Relaxed structures: Ag2CuVTe4

In Ag2CuVTe4, a fraction x of the Cu atoms was replaced by Au. Every composition used one cell of 16 atoms with 2 of these sites, and the atoms and the lattice relaxed.

Ag2CuVTe4 (P-42m), relaxed in PBEsol (VASP):
{"group": "P-42m", "cell": {"a": 6.219, "c": 5.884}, "sites": [["Ag", "2f", 0, 0.5, 0.5], ["Cu", "1a", 0, 0, 0], ["Te", "4n", 0.2375, 0.2375, 0.2367], ["V", "1c", 0, 0, 0.5]]}

Ag2CuVTe4 (P-42m), relaxed in LDA (GPAW):
{"group": "P-42m", "cell": {"a": 6.1, "c": 5.796}, "sites": [["Ag", "2f", 0, 0.5, 0.5], ["Cu", "1a", 0, 0, 0], ["Te", "4n", 0.2402, 0.2402, 0.2343], ["V", "1c", 0, 0, 0.5]]}

Ag4CuAuV2Te8 (I-4m2), relaxed in PBEsol (VASP):
{"group": "I-4m2", "cell": {"a": 8.851, "c": 11.972}, "sites": [["Ag", "8h", 0.2458, 0.2542, 0.25], ["Au", "2a", 0, 0, 0], ["Cu", "2b", 0, 0, 0.5], ["Te", "8i", 0, 0.2352, 0.3816], ["Te", "8i", 0, 0.2452, 0.8724], ["V", "4e", 0, 0, 0.2507]]}

Ag4CuAuV2Te8 (I-4m2), relaxed in LDA (GPAW):
{"group": "I-4m2", "cell": {"a": 8.678, "c": 11.814}, "sites": [["Ag", "8h", 0.2457, 0.2543, 0.25], ["Au", "2a", 0, 0, 0], ["Cu", "2b", 0, 0, 0.5], ["Te", "8i", 0, 0.2379, 0.3829], ["Te", "8i", 0, 0.2489, 0.8731], ["V", "4e", 0, 0, 0.2509]]}

Ag2AuVTe4 (P-42m), relaxed in r2SCAN (VASP):
{"group": "P-42m", "cell": {"a": 6.439, "c": 6.165}, "sites": [["Ag", "2f", 0, 0.5, 0.5], ["Au", "1a", 0, 0, 0], ["Te", "4n", 0.2373, 0.2373, 0.2584], ["V", "1c", 0, 0, 0.5]]}

Ag2AuVTe4 (P-42m), relaxed in PBEsol (VASP):
{"group": "P-42m", "cell": {"a": 6.302, "c": 6.088}, "sites": [["Ag", "2f", 0, 0.5, 0.5], ["Au", "1a", 0, 0, 0], ["Te", "4n", 0.2425, 0.2425, 0.2548], ["V", "1c", 0, 0, 0.5]]}

Ag2AuVTe4 (P-42m), relaxed in LDA (GPAW):
{"group": "P-42m", "cell": {"a": 6.177, "c": 6.02}, "sites": [["Ag", "2f", 0, 0.5, 0.5], ["Au", "1a", 0, 0, 0], ["Te", "4n", 0.2461, 0.2461, 0.2532], ["V", "1c", 0, 0, 0.5]]}
